Relaxed structures: Pbcn CaNb2O6(100) on I-42d CuBSe2(101)

2 cells of CaNb2O6(100) on 2 of CuBSe2(101), with [001] along [010]; the film is strained by +1.3% and −4.2% in the plane and +1.1% along its normal. The learned potential PET-MAD placed the film on the substrate, for up to three pairs of terminations. DFT then relaxed up to 6 Å on each side of the interface, with the rest of the substrate held and the rest of the film rigid, and the same atoms of each slab alone.

The interface (16 B, 12 Ca, 16 Cu, 24 Nb, 72 O and 32 Se atoms), relaxed in r2SCAN+rVV10:
172
Lattice="5.2733 0 0 0 10.9908 0 0 0 53.76" pbc="T T F"
Se 3.919 0.525 6.555
Se 1.282 6.02 6.555
Se 3.727 3.812 7.253
Se 1.09 9.307 7.253
B 2.926 1.992 7.439
B 0.29 7.487 7.439
B 2.629 5.412 7.973
B 5.266 10.907 7.973
Se 1.237 1.632 8.369
Se 3.874 7.128 8.369
Cu 5.215 3.471 9.101
Cu 2.579 8.966 9.101
Se 1.568 5.069 9.727
Se 4.205 10.565 9.727
Cu 2.64 1.29 10.26
Cu 0.004 6.785 10.26
Se 3.953 3.096 11.076
Se 1.316 8.592 11.076
B 2.634 4.658 11.452
B 5.271 10.153 11.452
Se 1.075 0.86 12.02
Se 3.712 6.356 12.02
B 0 2.55 12.598
B 2.637 8.046 12.598
Se 1.318 4.124 12.963
Se 3.955 9.619 12.963
Cu 2.637 0.435 13.755
Cu 0 5.931 13.755
Se 4.198 2.125 14.333
Se 1.562 7.621 14.333
Cu 2.637 3.815 14.911
Cu 0 9.311 14.911
Se 1.318 0.127 15.703
Se 3.955 5.622 15.703
B 0 1.7 16.068
B 2.637 7.196 16.068
Se 1.075 3.39 16.646
Se 3.712 8.886 16.646
B 0 5.08 17.225
B 2.637 10.576 17.225
Se 3.955 1.159 17.59
Se 1.318 6.654 17.59
Cu 2.637 2.965 18.381
Cu 0 8.461 18.381
Se 4.187 4.665 18.96
Se 1.54 10.155 18.96
Cu 5.223 0.823 19.598
Cu 2.588 6.315 19.57
Se 1.297 2.663 20.267
Se 3.925 8.144 20.267
B 5.259 4.208 20.69
B 2.614 9.692 20.688
Se 3.622 0.413 21.298
Se 1.035 5.899 21.303
B 2.542 2.155 21.834
B 5.164 7.613 21.81
Se 3.968 3.645 22.224
Se 1.351 9.078 22.235
Cu 0.323 0.203 22.435
Cu 2.854 5.684 22.78
Se 1.561 1.852 23.575
Se 4.431 7.252 23.689
Ca 0.127 4.423 24.917
Cu 2.645 6.553 25.141
Ca 0.313 9.775 25.094
Cu 2.962 0.974 25.164
O 4.628 0.625 26.113
O 1.976 5.01 26.13
O 4.577 6.009 26.345
O 2.038 10.527 26.294
O 1.501 7.856 26.374
O 1.548 2.339 26.509
O 4.197 3.299 26.461
O 4.209 8.791 26.532
Nb 5.236 1.779 27.392
Nb 2.598 3.821 27.378
Nb 5.221 7.262 27.427
Nb 2.606 9.277 27.461
O 3.493 2.058 28.556
O 0.853 3.559 28.569
O 3.491 7.536 28.579
O 0.886 9.024 28.598
O 0.844 0.799 28.812
O 3.463 4.781 28.831
O 0.865 6.29 28.822
O 3.501 10.301 28.835
Nb 2.575 1.1 29.975
Nb 5.2 4.505 29.971
Nb 2.563 6.574 29.996
Nb 5.213 10.005 29.986
O 4.071 0.42 30.993
O 1.435 5.182 30.995
O 4.071 5.915 30.993
O 1.435 10.677 30.995
O 2.012 2.327 31.139
O 4.65 3.275 31.135
O 2.012 7.822 31.139
O 4.65 8.771 31.135
Ca 0.226 1.539 32.483
Ca 2.866 4.062 32.482
Ca 0.226 7.034 32.483
Ca 2.866 9.557 32.482
O 3.717 2.324 33.825
O 1.081 3.273 33.833
O 3.717 7.819 33.825
O 1.081 8.768 33.833
O 1.657 0.421 33.973
O 4.294 5.179 33.97
O 1.657 5.917 33.973
O 4.294 10.675 33.97
Nb 3.145 1.103 34.988
Nb 0.509 4.501 34.985
Nb 3.145 6.598 34.988
Nb 0.509 9.997 34.985
O 4.848 0.792 36.157
O 2.216 4.813 36.158
O 4.848 6.287 36.157
O 2.216 10.309 36.158
O 2.212 2.067 36.382
O 4.852 3.54 36.387
O 2.212 7.562 36.382
O 4.852 9.036 36.387
Nb 0.508 1.752 37.555
Nb 3.147 3.852 37.555
Nb 0.508 7.248 37.555
Nb 3.147 9.347 37.555
O 4.295 2.433 38.57
O 1.658 3.169 38.569
O 4.295 7.928 38.57
O 1.658 8.665 38.569
O 1.081 0.529 38.714
O 3.72 5.073 38.716
O 1.081 6.025 38.714
O 3.72 10.568 38.716
Ca 2.864 1.315 40.059
Ca 0.232 4.286 40.06
Ca 2.864 6.811 40.059
Ca 0.232 9.781 40.06
O 4.649 0.522 41.407
O 2.015 5.079 41.409
O 4.649 6.018 41.407
O 2.015 10.574 41.409
O 1.431 2.437 41.543
O 4.07 3.164 41.545
O 1.431 7.933 41.543
O 4.07 8.659 41.545
Nb 5.208 1.764 42.556
Nb 2.577 3.844 42.561
Nb 5.208 7.26 42.556
Nb 2.577 9.339 42.561
O 3.491 2.06 43.739
O 0.863 3.557 43.709
O 3.491 7.556 43.739
O 0.863 9.053 43.709
O 0.847 0.835 43.995
O 3.499 4.809 43.952
O 0.847 6.33 43.995
O 3.499 10.304 43.952
Nb 5.225 4.538 45.108
Nb 5.225 10.034 45.108
Nb 2.571 1.119 45.165
Nb 2.571 6.615 45.165
O 1.463 5.148 46.108
O 1.463 10.643 46.108
O 4.006 0.351 46.185
O 4.006 5.847 46.185
O 4.726 3.277 46.259
O 4.726 8.773 46.259
O 2.071 2.322 46.369
O 2.071 7.817 46.369
Ca 2.96 4.079 47.225
Ca 2.96 9.575 47.225

The strained slab of Pbcn CaNb2O6(100) alone (12 Ca, 24 Nb and 72 O atoms), relaxed in r2SCAN+rVV10:
108
Lattice="5.2733 0 0 0 10.9908 0 0 0 35.84" pbc="T T F"
Ca 0.333 4.283 6.987
Ca 0.333 9.778 6.987
O 4.697 0.541 7.819
O 4.697 6.036 7.819
O 2.094 5.085 7.944
O 2.094 10.581 7.944
O 1.376 2.511 8.002
O 1.376 8.006 8.002
O 4.105 3.208 8.078
O 4.105 8.704 8.078
Nb 5.204 1.74 9.025
Nb 5.204 7.235 9.025
Nb 2.59 3.812 9.088
Nb 2.59 9.307 9.088
O 3.494 2.028 10.2
O 0.871 3.545 10.239
O 3.494 7.523 10.2
O 0.871 9.041 10.239
O 0.863 0.803 10.449
O 0.863 6.298 10.449
O 3.51 4.793 10.484
O 3.51 10.288 10.484
Nb 2.572 1.094 11.635
Nb 5.215 4.515 11.629
Nb 2.572 6.59 11.635
Nb 5.215 10.01 11.629
O 4.079 0.429 12.642
O 1.443 5.191 12.645
O 4.079 5.925 12.642
O 1.443 10.686 12.645
O 2.02 2.336 12.788
O 4.658 3.284 12.784
O 2.02 7.831 12.788
O 4.658 8.78 12.784
Ca 0.234 1.548 14.132
Ca 2.874 4.071 14.131
Ca 0.234 7.043 14.132
Ca 2.874 9.567 14.131
O 3.725 2.333 15.474
O 1.089 3.282 15.482
O 3.725 7.828 15.474
O 1.089 8.778 15.482
O 1.665 0.43 15.622
O 4.302 5.189 15.619
O 1.665 5.926 15.622
O 4.302 10.684 15.619
Nb 3.153 1.112 16.637
Nb 0.517 4.51 16.634
Nb 3.153 6.607 16.637
Nb 0.517 10.006 16.634
O 4.856 0.801 17.806
O 2.224 4.822 17.807
O 4.856 6.296 17.806
O 2.224 10.318 17.807
O 2.22 2.076 18.031
O 4.86 3.549 18.036
O 2.22 7.571 18.031
O 4.86 9.045 18.036
Nb 0.516 1.762 19.204
Nb 3.155 3.861 19.204
Nb 0.516 7.257 19.204
Nb 3.155 9.356 19.204
O 4.303 2.442 20.219
O 1.666 3.178 20.218
O 4.303 7.937 20.219
O 1.666 8.674 20.218
O 1.089 0.538 20.363
O 3.728 5.082 20.365
O 1.089 6.034 20.363
O 3.728 10.577 20.365
Ca 2.872 1.324 21.708
Ca 0.24 4.295 21.709
Ca 2.872 6.82 21.708
Ca 0.24 9.791 21.709
O 4.657 0.532 23.056
O 2.023 5.088 23.058
O 4.657 6.027 23.056
O 2.023 10.583 23.058
O 1.44 2.447 23.192
O 4.078 3.173 23.194
O 1.44 7.942 23.192
O 4.078 8.669 23.194
Nb 5.216 1.774 24.205
Nb 2.585 3.853 24.21
Nb 5.216 7.269 24.205
Nb 2.585 9.348 24.21
O 3.499 2.069 25.388
O 0.871 3.567 25.358
O 3.499 7.565 25.388
O 0.871 9.062 25.358
O 0.855 0.844 25.644
O 3.507 4.818 25.601
O 0.855 6.34 25.644
O 3.507 10.313 25.601
Nb 2.579 1.129 26.815
Nb 5.233 4.548 26.757
Nb 2.579 6.624 26.815
Nb 5.233 10.043 26.757
O 4.014 0.36 27.834
O 1.471 5.157 27.757
O 4.014 5.856 27.834
O 1.471 10.652 27.757
O 4.734 3.286 27.909
O 4.734 8.782 27.909
O 2.079 2.331 28.018
O 2.079 7.827 28.018
Ca 2.968 4.088 28.874
Ca 2.968 9.584 28.874

The interface (16 B, 12 Ca, 16 Cu, 24 Nb, 72 O and 32 Se atoms), relaxed in r2SCAN+rVV10:
172
Lattice="5.2733 0 0 0 10.9908 0 0 0 56" pbc="T T F"
Se 1.959 2.655 7.383
Se 4.596 8.151 7.383
Cu 0.083 1.523 7.653
Cu 2.72 7.018 7.653
Cu 0.25 3.924 8.435
Cu 2.887 9.419 8.435
Se 3.881 0.511 8.985
Se 1.244 6.006 8.985
B 2.577 2.156 9.283
B 5.213 7.652 9.283
Se 3.709 3.82 9.912
Se 1.072 9.315 9.912
B 0.003 0.025 10.481
B 2.639 5.52 10.481
Se 1.303 1.599 10.848
Se 3.94 7.095 10.848
Cu 5.271 3.41 11.638
Cu 2.634 8.906 11.638
Se 1.562 5.089 12.213
Se 4.199 10.585 12.213
Cu 2.637 1.285 12.787
Cu 0 6.781 12.787
Se 3.955 3.092 13.579
Se 1.318 8.588 13.579
B 2.637 4.666 13.944
B 0 10.161 13.944
Se 1.075 0.86 14.522
Se 3.712 6.356 14.522
B 0 2.55 15.101
B 2.637 8.046 15.101
Se 1.318 4.124 15.466
Se 3.955 9.619 15.466
Cu 2.637 0.435 16.258
Cu 0 5.931 16.258
Se 4.198 2.125 16.836
Se 1.562 7.621 16.836
Cu 2.637 3.815 17.414
Cu 0 9.311 17.414
Se 1.318 0.127 18.206
Se 3.955 5.622 18.206
B 0 1.7 18.571
B 2.637 7.196 18.571
Se 1.075 3.39 19.149
Se 3.712 8.886 19.149
B 5.263 5.085 19.724
B 2.627 10.579 19.724
Se 3.945 1.155 20.097
Se 1.31 6.649 20.096
Cu 2.616 2.948 20.95
Cu 5.256 8.445 20.929
Se 1.555 10.159 21.445
Se 4.195 4.667 21.45
Cu 5.238 0.804 22.06
Cu 2.578 6.284 22.071
Se 1.229 2.635 22.828
Se 3.856 8.127 22.8
B 5.23 4.321 23.212
B 2.596 9.808 23.2
B 2.95 2.299 23.692
B 0.274 7.785 23.714
Se 3.723 0.43 23.872
Se 1.051 5.94 23.872
Se 3.991 3.663 24.693
Se 1.32 9.159 24.674
Ca 2.512 6.235 26.633
Ca 2.475 0.735 26.704
O 3.388 2.5 27.514
O 3.421 7.984 27.511
O 0.746 7.047 27.614
O 0.708 1.542 27.651
O 1.455 4.469 27.687
O 1.44 9.943 27.713
O 4.008 5.156 27.757
O 3.988 10.645 27.78
Nb 2.895 3.704 28.726
Nb 2.9 9.173 28.719
Nb 0.226 0.261 28.791
Nb 0.246 5.775 28.759
O 1.952 0 29.934
O 4.605 3.984 29.892
O 1.959 5.496 29.925
O 4.6 9.471 29.901
O 1.963 2.758 30.142
O 1.962 8.242 30.144
O 4.586 1.248 30.183
O 4.592 6.741 30.169
Nb 2.881 0.967 31.323
Nb 0.251 3.045 31.325
Nb 2.888 6.463 31.319
Nb 0.256 8.536 31.329
O 1.382 1.644 32.337
O 4.019 2.377 32.334
O 1.382 7.139 32.337
O 4.019 7.873 32.334
O 0.805 4.284 32.481
O 3.441 5.232 32.477
O 0.805 9.779 32.481
O 3.441 10.728 32.477
Ca 5.224 0.524 33.824
Ca 2.591 3.496 33.824
Ca 5.224 6.019 33.824
Ca 2.591 8.991 33.824
O 4.373 4.281 35.167
O 1.737 5.23 35.174
O 4.373 9.776 35.167
O 1.737 10.726 35.174
O 3.796 1.641 35.312
O 1.161 2.378 35.314
O 3.796 7.137 35.312
O 1.161 7.874 35.314
Nb 2.308 0.963 36.327
Nb 4.946 3.06 36.329
Nb 2.308 6.458 36.327
Nb 4.946 8.555 36.329
O 0.601 1.275 37.499
O 3.243 2.749 37.498
O 0.601 6.77 37.499
O 3.243 8.244 37.498
O 3.239 0.002 37.728
O 0.605 4.024 37.723
O 3.239 5.497 37.728
O 0.605 9.519 37.723
Nb 4.944 0.313 38.897
Nb 2.309 3.71 38.896
Nb 4.944 5.809 38.897
Nb 2.309 9.205 38.896
O 3.795 4.39 39.912
O 1.159 5.126 39.91
O 3.795 9.885 39.912
O 1.159 10.622 39.91
O 4.37 1.535 40.057
O 1.737 2.486 40.055
O 4.37 7.03 40.057
O 1.737 7.982 40.055
Ca 2.585 0.748 41.402
Ca 5.226 3.272 41.4
Ca 2.585 6.243 41.402
Ca 5.226 8.768 41.4
O 3.441 2.48 42.748
O 3.441 7.975 42.748
O 0.802 1.54 42.751
O 0.802 7.036 42.751
O 1.386 4.395 42.885
O 4.02 5.121 42.886
O 1.386 9.89 42.885
O 4.02 10.617 42.886
Nb 0.24 0.305 43.902
Nb 2.882 3.722 43.897
Nb 0.24 5.801 43.902
Nb 2.882 9.217 43.897
O 1.954 0.019 45.05
O 4.599 4.017 45.08
O 1.954 5.514 45.05
O 4.599 9.513 45.08
O 4.591 1.271 45.294
O 1.97 2.792 45.337
O 4.591 6.766 45.294
O 1.97 8.288 45.337
Nb 2.865 1 46.449
Nb 2.865 6.495 46.449
Nb 0.246 3.077 46.507
Nb 0.246 8.572 46.507
O 1.354 1.61 47.449
O 1.354 7.105 47.449
O 4.085 2.308 47.527
O 4.085 7.804 47.527
O 3.365 5.234 47.601
O 3.365 10.73 47.601
O 0.746 4.279 47.711
O 0.746 9.774 47.711
Ca 5.131 0.541 48.566
Ca 5.131 6.036 48.566
